Relaxed structures: Fm-3m Rh(111) on P-31m SrSb2O6(11-20)

8 cells of Rh(111) on 1 of SrSb2O6(11-20), with [10-1] along [0001]; the film is strained by −0.4% and −1.5% in the plane and +0.7% along its normal. The learned potential PET-MAD placed the film on the substrate, for up to three pairs of terminations. DFT then relaxed up to 6 Å on each side of the interface, with the rest of the substrate held and the rest of the film rigid, and the same atoms of each slab alone.

The interface (42 O, 48 Rh, 14 Sb and 7 Sr atoms), relaxed in r2SCAN+rVV10:
111
Lattice="5.3474 0 0 0 9.1558 0 0 0 44.8" pbc="T T F"
O 1.588 1.703 7.172
O 1.588 7.448 7.169
O 1.15 4.577 7.753
Sb 2.303 3.039 8.236
Sb 2.304 6.115 8.234
Sr 0.118 9.154 8.185
O 3.579 4.576 8.5
O 3.697 1.841 9.162
O 3.698 7.312 9.161
O 1.461 2.849 9.996
O 1.457 6.308 9.991
O 1.571 -0.001 10.203
Sr 5.216 4.577 10.757
Sb 2.681 1.53 10.859
Sb 2.68 7.623 10.857
O 3.814 9.153 11.461
O 3.788 2.849 11.859
O 3.786 6.303 11.858
O 1.566 1.726 12.512
O 1.566 7.43 12.512
O 1.566 4.578 12.858
Sr 0 0 13.509
Sb 2.674 3.052 13.509
Sb 2.674 6.104 13.509
O 3.781 4.578 14.159
O 3.781 1.726 14.505
O 3.781 7.43 14.505
O 1.566 2.852 15.155
O 1.566 6.303 15.155
O 1.566 0 15.501
Sb 2.674 1.526 16.152
Sr 0 4.578 16.152
Sb 2.674 7.63 16.152
O 3.781 0 16.802
O 3.781 2.852 17.148
O 3.781 6.303 17.148
O 1.566 1.726 17.799
O 1.566 7.43 17.799
O 1.566 4.578 18.144
Sr 0 0 18.795
Sb 2.674 3.052 18.795
Sb 2.674 6.104 18.795
O 3.781 4.578 19.445
O 3.752 1.704 19.769
O 3.769 7.422 19.805
O 1.539 2.854 20.433
O 1.567 6.283 20.451
O 1.503 9.148 20.872
Sb 2.665 1.556 21.421
Sb 2.663 7.601 21.448
Sr 0.027 4.597 21.572
O 3.764 0.002 21.984
O 3.763 2.887 22.394
O 3.797 6.366 22.545
O 1.674 1.695 23.119
O 1.56 7.376 23.078
Sr 0.073 0.012 23.623
O 1.677 4.534 23.584
Sb 2.816 2.956 24.199
Sb 2.688 6.163 24.229
O 4.449 1.91 24.744
O 3.981 4.613 24.721
O 4.174 7.65 25.088
Rh 2.093 2.029 26.64
Rh 4.784 1.983 26.673
Rh 0.761 4.308 26.743
Rh 3.479 4.337 26.749
Rh 2.034 6.564 26.702
Rh 4.771 6.617 26.741
Rh 3.408 8.828 26.657
Rh 0.789 8.874 26.801
Rh 2.119 0.497 28.854
Rh 4.765 0.494 28.89
Rh 0.748 2.769 28.866
Rh 3.434 2.78 28.874
Rh 2.099 5.047 28.899
Rh 4.783 5.076 28.896
Rh 0.761 7.353 28.932
Rh 3.433 7.355 28.925
Rh 0.748 1.243 31.078
Rh 3.419 1.231 31.073
Rh 2.097 3.523 31.092
Rh 4.768 3.516 31.086
Rh 0.753 5.815 31.085
Rh 3.428 5.811 31.07
Rh 2.09 8.107 31.086
Rh 4.763 8.111 31.108
Rh 2.093 1.994 33.287
Rh 4.766 1.994 33.287
Rh 0.756 4.283 33.287
Rh 3.429 4.283 33.287
Rh 2.093 6.572 33.287
Rh 4.766 6.572 33.287
Rh 0.756 8.861 33.287
Rh 3.429 8.861 33.287
Rh 2.089 0.456 35.459
Rh 4.763 0.456 35.459
Rh 0.752 2.745 35.459
Rh 3.426 2.745 35.459
Rh 2.089 5.034 35.459
Rh 4.763 5.034 35.459
Rh 0.752 7.323 35.459
Rh 3.426 7.323 35.459
Rh 0.754 1.217 37.613
Rh 3.428 1.217 37.613
Rh 2.091 3.506 37.613
Rh 4.765 3.506 37.613
Rh 0.754 5.795 37.613
Rh 3.428 5.795 37.613
Rh 2.091 8.084 37.613
Rh 4.765 8.084 37.613

The slab of P-31m SrSb2O6(11-20) alone (42 O, 14 Sb and 7 Sr atoms), relaxed in r2SCAN+rVV10:
63
Lattice="5.3474 0 0 0 9.1558 0 0 0 32" pbc="T T F"
O 1.588 1.703 7.031
O 1.588 7.448 7.028
O 1.15 4.577 7.612
Sr 0.118 9.154 8.043
Sb 2.303 3.039 8.094
Sb 2.304 6.115 8.092
O 3.579 4.576 8.358
O 3.697 1.841 9.02
O 3.698 7.312 9.019
O 1.457 6.308 9.849
O 1.461 2.849 9.854
O 1.571 -0.001 10.062
Sr 5.216 4.577 10.616
Sb 2.681 1.53 10.717
Sb 2.68 7.623 10.716
O 3.814 9.153 11.319
O 3.788 2.849 11.717
O 3.786 6.303 11.716
O 1.566 1.726 12.371
O 1.566 7.43 12.371
O 1.566 4.578 12.717
Sr 0 0 13.367
Sb 2.674 3.052 13.367
Sb 2.674 6.104 13.367
O 3.781 4.578 14.018
O 3.781 1.726 14.363
O 3.781 7.43 14.363
O 1.566 2.852 15.014
O 1.566 6.303 15.014
O 1.566 0 15.36
Sb 2.674 1.526 16.01
Sr 0 4.578 16.01
Sb 2.674 7.63 16.01
O 3.781 0 16.661
O 3.781 2.852 17.006
O 3.781 6.303 17.006
O 1.566 1.726 17.657
O 1.566 7.43 17.657
O 1.566 4.578 18.003
Sr 0 0 18.653
Sb 2.674 3.052 18.653
Sb 2.674 6.104 18.653
O 3.781 4.578 19.304
O 3.702 1.65 19.62
O 3.702 7.506 19.619
O 1.551 2.861 20.303
O 1.55 6.297 20.303
O 1.461 0.001 20.764
Sb 2.633 1.526 21.294
Sb 2.632 7.631 21.293
Sr 0.163 4.579 21.476
O 3.729 0 21.965
O 3.887 2.83 22.12
O 3.886 6.327 22.12
O 1.653 1.881 23.003
O 1.652 7.276 23.002
O 1.807 4.579 23.73
Sr 5.264 0.001 23.931
Sb 3.089 3.045 23.894
Sb 3.088 6.114 23.894
O 4.289 4.579 24.246
O 3.807 1.724 24.958
O 3.805 7.435 24.958

The strained slab of Fm-3m Rh(111) alone (48 Rh atoms), relaxed in r2SCAN+rVV10:
48
Lattice="5.3474 0 0 0 9.1558 0 0 0 24" pbc="T T F"
Rh 2.092 2.015 6.561
Rh 4.766 2.015 6.561
Rh 0.756 4.304 6.561
Rh 3.429 4.304 6.561
Rh 2.093 6.593 6.561
Rh 4.766 6.593 6.561
Rh 0.756 8.882 6.561
Rh 3.429 8.882 6.561
Rh 2.092 0.485 8.72
Rh 4.766 0.485 8.72
Rh 0.756 2.774 8.72
Rh 3.429 2.774 8.72
Rh 2.092 5.063 8.72
Rh 4.766 5.063 8.72
Rh 0.756 7.352 8.72
Rh 3.429 7.352 8.72
Rh 0.756 1.238 10.902
Rh 3.429 1.238 10.902
Rh 2.092 3.527 10.902
Rh 4.766 3.527 10.902
Rh 0.755 5.816 10.902
Rh 3.429 5.816 10.902
Rh 2.092 8.104 10.902
Rh 4.766 8.104 10.902
Rh 2.093 1.997 13.107
Rh 4.767 1.997 13.107
Rh 0.756 4.286 13.107
Rh 3.43 4.286 13.107
Rh 2.093 6.575 13.107
Rh 4.767 6.575 13.107
Rh 0.756 8.864 13.107
Rh 3.43 8.864 13.107
Rh 2.089 0.459 15.279
Rh 4.763 0.459 15.279
Rh 0.752 2.748 15.279
Rh 3.426 2.748 15.279
Rh 2.089 5.037 15.279
Rh 4.763 5.037 15.279
Rh 0.752 7.326 15.279
Rh 3.426 7.326 15.279
Rh 0.754 1.22 17.433
Rh 3.428 1.22 17.433
Rh 2.091 3.509 17.433
Rh 4.765 3.509 17.433
Rh 0.754 5.798 17.433
Rh 3.428 5.798 17.433
Rh 2.091 8.087 17.433
Rh 4.765 8.087 17.433
